Relaxed structures: Pm-3n W(110) on P-4m2 InGaSb2(112) [zincblende (110)]

3 cells of W(110) on 2 of InGaSb2(112), with [1-11] along [11-1]; the film is strained by +2.7% and +1.9% in the plane and −1.6% along its normal. The learned potential PET-MAD placed the film on the substrate, for up to three pairs of terminations. DFT then relaxed up to 6 Å on each side of the interface, with the rest of the substrate held and the rest of the film rigid, and the same atoms of each slab alone.

The interface (Ga20In20Sb40W96), relaxed in r2SCAN+rVV10:
176
Lattice="0 8.9621 0 -12.5714 0 0 0 0 48" pbc="T T F"
Sb -11.076 8.559 6.78
Sb -4.79 8.559 6.78
Sb -11.293 4.318 6.93
Sb -5.007 4.318 6.93
In -9.893 1.993 7.622
In -3.607 1.993 7.622
Ga -9.869 6.405 7.686
Ga -3.583 6.405 7.686
Ga -12.532 4.2 9.304
Ga -6.246 4.2 9.304
Sb -7.804 6.367 9.309
Sb -1.518 6.367 9.309
In -12.491 8.692 9.255
In -6.205 8.692 9.255
Sb -7.814 2.045 9.465
Sb -1.528 2.045 9.465
Sb -11 4.149 11.517
Sb -4.714 4.149 11.517
Ga -9.428 1.987 11.595
Ga -3.143 1.987 11.595
In -9.428 6.468 11.595
In -3.143 6.468 11.595
Sb -11 8.787 11.672
Sb -4.714 8.787 11.672
Sb -7.857 1.944 13.758
Sb -1.571 1.944 13.758
In -6.286 4.263 13.835
In 0 4.263 13.835
Ga -6.286 8.745 13.835
Ga 0 8.745 13.835
Sb -7.857 6.583 13.912
Sb -1.571 6.583 13.912
Sb -11 8.702 15.998
Sb -4.714 8.702 15.998
In -9.428 2.059 16.075
In -3.143 2.059 16.075
Ga -9.428 6.54 16.075
Ga -3.143 6.54 16.075
Sb -11 4.378 16.153
Sb -4.714 4.378 16.153
Sb -7.857 6.498 18.238
Sb -1.571 6.498 18.238
Ga -6.286 4.336 18.316
Ga 0 4.336 18.316
In -6.286 8.817 18.316
In 0 8.817 18.316
Sb -7.857 2.174 18.393
Sb -1.571 2.174 18.393
Sb -11 4.294 20.478
Sb -4.714 4.294 20.478
Ga -9.428 2.132 20.556
Ga -3.143 2.132 20.556
In -9.428 6.613 20.556
In -3.143 6.613 20.556
Sb -11 8.932 20.633
Sb -4.714 8.932 20.633
Ga -0.212 0.021 22.654
Sb -7.823 2.034 22.716
In -0.131 4.268 22.749
Sb -7.561 6.479 22.657
Ga -6.31 8.806 22.742
Sb -1.86 2.065 22.926
Sb -1.611 6.691 22.908
In -5.872 4.104 23.067
Ga -9.642 7.034 24.149
Sb -10.842 0.41 24.38
In -8.808 3.363 24.981
Sb -11.124 4.972 25.019
Ga -3.3 6.49 25.035
Sb -4.835 8.701 24.959
Sb -4.346 4.083 25.752
In -2.823 1.509 25.861
Ga -7.155 4.838 26.424
Sb -8.294 7.511 26.473
In -12.013 7.909 26.454
Sb -12.53 2.333 26.596
In -5.949 0.274 27.515
Sb -8.762 2.191 27.644
Sb -2.261 6.968 27.59
Ga -12.015 5.103 27.754
W -2.751 3.461 28.321
W -1.507 0.786 28.424
W -5.527 3.956 28.389
W -11.144 0.698 28.555
W -6.939 6.39 28.561
W -9.918 6.885 28.604
W -4.079 1.524 29.22
W -8.437 4.434 29.245
W -12.546 7.434 29.201
W -8.373 8.867 29.15
W -12.567 2.968 29.259
W -4.218 5.915 29.266
W -6.76 2.215 30.045
W -1.585 5.131 30.04
W -9.979 2.184 30.205
W -10.973 5.164 30.18
W -5.778 8.099 30.163
W -2.612 8.214 30.155
W -12.558 0.661 31.016
W -2.061 2.186 31.01
W -4.165 3.675 31.002
W -6.284 5.138 31.044
W -10.433 8.164 31.038
W -8.361 6.668 31.056
W -7.837 0.688 31.804
W -4.686 0.705 31.82
W -0.521 6.659 31.821
W -12.048 3.663 31.872
W -8.88 3.704 31.873
W -3.66 6.648 31.858
W -6.269 2.909 32.718
W -2.076 4.427 32.718
W -6.269 7.419 32.743
W -2.087 8.9 32.738
W -10.464 1.434 32.757
W -10.475 5.926 32.753
W -3.661 2.178 33.62
W -0.507 2.188 33.618
W -7.851 5.165 33.62
W -4.698 5.176 33.618
W -12.042 8.152 33.62
W -8.888 8.163 33.618
W -6.277 0.686 34.491
W -8.366 2.185 34.483
W -10.467 3.673 34.491
W -12.557 5.172 34.483
W -2.087 6.66 34.491
W -4.176 8.159 34.483
W -10.982 0.696 35.354
W -1.563 0.684 35.354
W -5.754 3.671 35.354
W -2.602 3.683 35.354
W -9.944 6.659 35.354
W -6.792 6.67 35.354
W -4.181 1.436 36.239
W -12.559 2.931 36.24
W -8.371 4.424 36.239
W -4.178 5.918 36.24
W -12.562 7.411 36.239
W -8.369 8.905 36.24
W -9.951 2.169 37.129
W -6.787 2.194 37.127
W -10.977 5.182 37.127
W -1.57 5.156 37.129
W -5.761 8.144 37.129
W -2.596 8.169 37.127
W -12.556 0.685 37.987
W -2.08 2.182 37.983
W -4.176 3.673 37.987
W -6.271 5.169 37.983
W -8.366 6.66 37.987
W -10.461 8.157 37.983
W -7.867 0.65 38.849
W -4.677 0.726 38.849
W -12.057 3.638 38.849
W -8.868 3.713 38.849
W -3.676 6.625 38.849
W -0.487 6.701 38.849
W -10.486 1.393 39.823
W -6.247 2.973 39.82
W -2.105 4.381 39.823
W -10.437 5.961 39.82
W -6.295 7.368 39.823
W -2.057 8.948 39.82
W -0.553 2.11 40.545
W -3.618 2.252 40.548
W -4.744 5.098 40.545
W -7.808 5.239 40.548
W -8.934 8.085 40.545
W -11.999 8.226 40.548
W -6.261 0.682 41.227
W -8.36 2.174 41.239
W -10.451 3.67 41.227
W -12.55 5.162 41.239
W -2.07 6.657 41.227
W -4.17 8.149 41.239

The strained slab of Pm-3n W(110) alone (W96), relaxed in r2SCAN+rVV10:
96
Lattice="0 8.9621 0 -12.5714 0 0 0 0 25.92" pbc="T T F"
W -11.241 0.337 6.674
W -1.326 1.021 6.673
W -2.86 3.324 6.674
W -5.517 4.008 6.673
W -7.051 6.312 6.674
W -9.707 6.996 6.673
W -8.3 0.039 7.231
W -4.269 1.321 7.231
W -12.491 3.026 7.231
W -8.46 4.308 7.231
W -4.11 6.013 7.231
W -0.079 7.295 7.231
W -9.967 2.139 8.106
W -6.795 2.21 8.107
W -1.586 5.126 8.107
W -10.985 5.197 8.106
W -5.776 8.113 8.107
W -2.604 8.185 8.106
W -0.001 0.681 9.084
W -2.096 2.175 9.089
W -4.191 3.668 9.084
W -6.286 5.162 9.089
W -8.382 6.655 9.084
W -10.477 8.15 9.088
W -7.858 0.669 9.854
W -4.712 0.691 9.855
W -12.048 3.657 9.854
W -8.903 3.678 9.856
W -3.667 6.644 9.854
W -0.522 6.666 9.855
W -10.469 1.433 10.763
W -6.292 2.914 10.763
W -2.088 4.42 10.763
W -10.482 5.902 10.763
W -6.278 7.408 10.763
W -2.101 8.889 10.763
W -3.673 2.169 11.644
W -0.519 2.18 11.642
W -7.863 5.157 11.644
W -4.71 5.167 11.642
W -12.053 8.144 11.644
W -8.9 8.155 11.642
W -6.289 0.677 12.515
W -8.378 2.176 12.507
W -10.479 3.665 12.515
W -12.569 5.164 12.507
W -2.098 6.652 12.515
W -4.188 8.151 12.507
W -10.994 0.687 13.379
W -1.575 0.676 13.378
W -5.766 3.663 13.378
W -2.613 3.675 13.379
W -9.956 6.65 13.378
W -6.804 6.662 13.379
W -4.192 1.428 14.263
W 0 2.922 14.265
W -8.383 4.415 14.263
W -4.19 5.91 14.265
W -0.002 7.403 14.263
W -8.381 8.897 14.265
W -9.963 2.161 15.153
W -6.799 2.186 15.152
W -1.582 5.148 15.153
W -10.989 5.173 15.152
W -5.772 8.135 15.153
W -2.608 8.161 15.152
W -12.568 0.677 16.011
W -2.092 2.174 16.007
W -4.187 3.664 16.011
W -6.282 5.161 16.007
W -8.378 6.652 16.011
W -10.473 8.148 16.007
W -7.879 0.642 16.873
W -4.689 0.718 16.873
W -12.069 3.63 16.873
W -8.879 3.705 16.873
W -3.688 6.617 16.873
W -0.498 6.692 16.873
W -10.498 1.385 17.847
W -6.259 2.965 17.844
W -2.117 4.372 17.847
W -10.449 5.952 17.844
W -6.307 7.36 17.847
W -2.068 8.94 17.844
W -0.565 2.102 18.57
W -3.629 2.243 18.572
W -4.756 5.089 18.57
W -7.82 5.231 18.572
W -8.946 8.077 18.57
W -12.01 8.218 18.572
W -6.272 0.674 19.252
W -8.372 2.166 19.264
W -10.463 3.662 19.252
W -12.562 5.153 19.264
W -2.082 6.649 19.252
W -4.181 8.141 19.264

The interface (Ga20In20Sb40W96), relaxed in r2SCAN+rVV10:
176
Lattice="0 8.9621 0 -12.5714 0 0 0 0 48" pbc="T T F"
Sb -11.076 8.559 6.623
Sb -4.79 8.559 6.623
Sb -11.293 4.318 6.774
Sb -5.007 4.318 6.774
In -9.893 1.993 7.466
In -3.607 1.993 7.466
Ga -9.869 6.405 7.53
Ga -3.583 6.405 7.53
Ga -12.532 4.2 9.147
Ga -6.246 4.2 9.147
In -12.491 8.692 9.098
In -6.205 8.692 9.098
Sb -7.804 6.367 9.152
Sb -1.518 6.367 9.152
Sb -7.814 2.045 9.308
Sb -1.528 2.045 9.308
Ga -9.428 1.987 11.438
Ga -3.143 1.987 11.438
Sb -11 4.149 11.361
Sb -4.714 4.149 11.361
In -9.428 6.468 11.438
In -3.143 6.468 11.438
Sb -11 8.787 11.516
Sb -4.714 8.787 11.516
Sb -7.857 1.944 13.601
Sb -1.571 1.944 13.601
In -6.286 4.263 13.678
In 0 4.263 13.678
Ga -6.286 8.745 13.678
Ga 0 8.745 13.678
Sb -7.857 6.583 13.756
Sb -1.571 6.583 13.756
Sb -11 8.702 15.841
Sb -4.714 8.702 15.841
In -9.428 2.059 15.919
In -3.143 2.059 15.919
Ga -9.428 6.54 15.919
Ga -3.143 6.54 15.919
Sb -11 4.378 15.996
Sb -4.714 4.378 15.996
Sb -7.857 6.498 18.081
Sb -1.571 6.498 18.081
Sb -7.857 2.174 18.236
Sb -1.571 2.174 18.236
Ga -6.286 4.336 18.159
Ga 0 4.336 18.159
In -6.286 8.817 18.159
In 0 8.817 18.159
Sb -11 4.294 20.322
Sb -4.714 4.294 20.322
Ga -9.428 2.132 20.399
Ga -3.143 2.132 20.399
In -9.428 6.613 20.399
In -3.143 6.613 20.399
Sb -11 8.932 20.477
Sb -4.714 8.932 20.477
Sb -7.605 2.1 22.264
In -6.437 4.644 22.513
Ga -0.002 0.042 22.58
Ga -6.398 8.694 22.58
Sb -1.664 2.078 22.674
In -0.016 4.435 22.724
Sb -1.524 6.846 22.695
Sb -8.202 6.75 22.97
Sb -4.245 4.462 24.23
In -9.214 2.236 24.444
Sb -10.929 0.087 24.749
Ga -3.214 6.835 24.789
In -3.472 1.734 24.909
Sb -10.788 4.453 25.027
Sb -5.351 8.52 25.042
Ga -9.239 7.287 25.874
Sb -0.522 6.287 26.263
Sb -7.1 1.849 26.376
Ga -5.03 3.677 26.558
Sb -1.453 0.599 26.841
Ga -12.446 3.304 26.943
Sb -7.427 5.395 27.083
In -10.943 0.977 27.512
In -3.083 7.053 27.527
W -10.799 5.553 27.677
W -6.885 8.317 27.652
W -2.738 2.853 27.761
W -5.258 1.786 28.536
W -9.368 7.658 28.544
W -1.132 4.828 28.582
W -0.251 7.807 28.612
W -8.521 2.101 28.713
W -4.641 5.023 28.729
W -0.623 1.874 29.411
W -11.095 3.336 29.45
W -2.776 0.405 29.459
W -8.975 4.815 29.501
W -4.887 7.926 29.528
W -6.905 6.332 29.6
W -10.56 0.302 30.239
W -7.441 0.38 30.181
W -6.386 3.345 30.201
W -3.255 3.374 30.213
W -11.608 6.315 30.203
W -2.199 6.353 30.295
W -0.619 4.099 31.135
W -0.638 8.58 31.122
W -4.841 1.147 31.156
W -9.027 2.582 31.199
W -4.801 5.605 31.212
W -9.013 7.086 31.157
W -11.629 1.826 32.013
W -2.212 1.885 32.022
W -10.602 4.863 32.04
W -3.252 7.849 32.037
W -7.424 4.819 32.056
W -6.427 7.872 32.054
W -9.017 0.359 32.897
W -6.919 1.857 32.899
W -4.821 3.345 32.907
W -2.715 4.85 32.897
W -0.626 6.34 32.887
W -11.114 7.838 32.883
W -4.298 0.376 33.754
W -1.145 0.364 33.754
W -9.526 3.351 33.754
W -0.107 3.363 33.754
W -5.336 6.339 33.754
W -8.488 6.35 33.754
W -11.103 1.116 34.64
W -2.724 2.611 34.639
W -6.912 4.104 34.64
W -11.105 5.598 34.639
W -2.722 7.091 34.64
W -6.915 8.585 34.639
W -8.49 1.869 35.525
W -5.337 1.859 35.523
W -1.146 4.846 35.523
W -4.3 4.857 35.525
W -9.527 7.833 35.523
W -0.109 7.844 35.525
W -2.726 0.391 36.409
W -0.629 1.876 36.4
W -11.107 3.378 36.409
W -9.01 4.863 36.4
W -6.916 6.365 36.409
W -4.819 7.85 36.4
W -10.594 0.396 37.231
W -6.403 3.383 37.231
W -2.213 6.371 37.231
W -7.42 0.333 37.256
W -3.23 3.321 37.256
W -11.611 6.308 37.256
W -4.82 1.116 38.113
W -9.015 2.636 38.112
W -0.63 4.103 38.113
W -4.825 5.623 38.112
W -9.011 7.091 38.113
W -0.634 8.611 38.112
W -11.63 1.901 39.073
W -7.44 4.889 39.073
W -3.25 7.876 39.073
W -2.189 1.873 39.17
W -10.57 4.861 39.17
W -6.379 7.848 39.17
W -6.926 1.876 39.713
W -2.736 4.864 39.713
W -11.117 7.851 39.713
W -9.034 0.4 39.753
W -4.843 3.387 39.753
W -0.653 6.375 39.753
W -4.254 0.668 40.534
W -0.064 3.656 40.534
W -8.445 6.643 40.534
W -0.894 0.185 40.67
W -9.275 3.172 40.67
W -5.084 6.159 40.67
W -11.043 1.243 41.381
W -6.853 4.23 41.381
W -2.662 7.218 41.381

The strained slab of Pm-3n W(110) alone (W96), relaxed in r2SCAN+rVV10:
96
Lattice="0 8.9621 0 -12.5714 0 0 0 0 26.88" pbc="T T F"
W -2.812 2.752 6.672
W -11.192 5.738 6.673
W -7.001 8.726 6.673
W -5.173 1.648 7.41
W -0.983 4.634 7.41
W -9.364 7.622 7.411
W -8.527 2.15 7.553
W -4.339 5.136 7.553
W -0.151 8.121 7.554
W -2.758 0.431 8.336
W -0.663 1.911 8.308
W -11.138 3.417 8.337
W -9.044 4.898 8.307
W -6.947 6.405 8.337
W -4.853 7.886 8.308
W -10.625 0.429 8.908
W -6.434 3.417 8.908
W -2.244 6.405 8.907
W -7.489 0.445 9.017
W -3.299 3.433 9.018
W -11.68 6.42 9.017
W -4.866 1.163 9.96
W -9.049 2.648 9.977
W -0.676 4.151 9.96
W -4.859 5.636 9.977
W -9.057 7.137 9.96
W -0.668 8.623 9.977
W -11.654 1.864 10.815
W -2.263 1.917 10.848
W -10.643 4.904 10.848
W -7.464 4.851 10.815
W -3.273 7.839 10.815
W -6.453 7.892 10.848
W -9.062 0.41 11.702
W -6.954 1.907 11.697
W -4.871 3.397 11.702
W -2.764 4.895 11.697
W -0.681 6.385 11.702
W -11.145 7.882 11.697
W -4.334 0.409 12.556
W -1.182 0.397 12.556
W -9.563 3.385 12.556
W -0.144 3.396 12.556
W -8.525 6.384 12.556
W -5.372 6.372 12.556
W -11.139 1.15 13.442
W -2.761 2.644 13.441
W -6.949 4.137 13.442
W -11.142 5.631 13.441
W -2.759 7.125 13.442
W -6.951 8.619 13.441
W -8.527 1.903 14.327
W -5.373 1.892 14.325
W -4.336 4.89 14.327
W -1.183 4.88 14.325
W -9.564 7.867 14.325
W -0.146 7.878 14.327
W -2.763 0.424 15.211
W -0.665 1.909 15.202
W -11.143 3.412 15.211
W -9.046 4.896 15.202
W -6.953 6.399 15.211
W -4.856 7.884 15.202
W -10.63 0.429 16.033
W -6.44 3.417 16.033
W -2.249 6.404 16.033
W -7.457 0.367 16.058
W -3.266 3.354 16.058
W -11.647 6.342 16.058
W -4.856 1.149 16.915
W -9.052 2.669 16.915
W -0.666 4.137 16.915
W -4.861 5.657 16.915
W -9.047 7.124 16.915
W -0.671 8.644 16.915
W -11.667 1.935 17.875
W -7.477 4.922 17.875
W -3.286 7.91 17.875
W -2.225 1.907 17.972
W -10.606 4.894 17.972
W -6.416 7.882 17.972
W -6.963 1.91 18.515
W -2.772 4.897 18.515
W -11.153 7.884 18.515
W -9.07 0.433 18.555
W -4.88 3.421 18.555
W -0.689 6.408 18.555
W -4.291 0.702 19.336
W -0.1 3.689 19.336
W -8.481 6.677 19.336
W -0.93 0.218 19.472
W -9.311 3.205 19.472
W -5.121 6.193 19.472
W -11.08 1.276 20.183
W -6.889 4.264 20.183
W -2.699 7.251 20.183
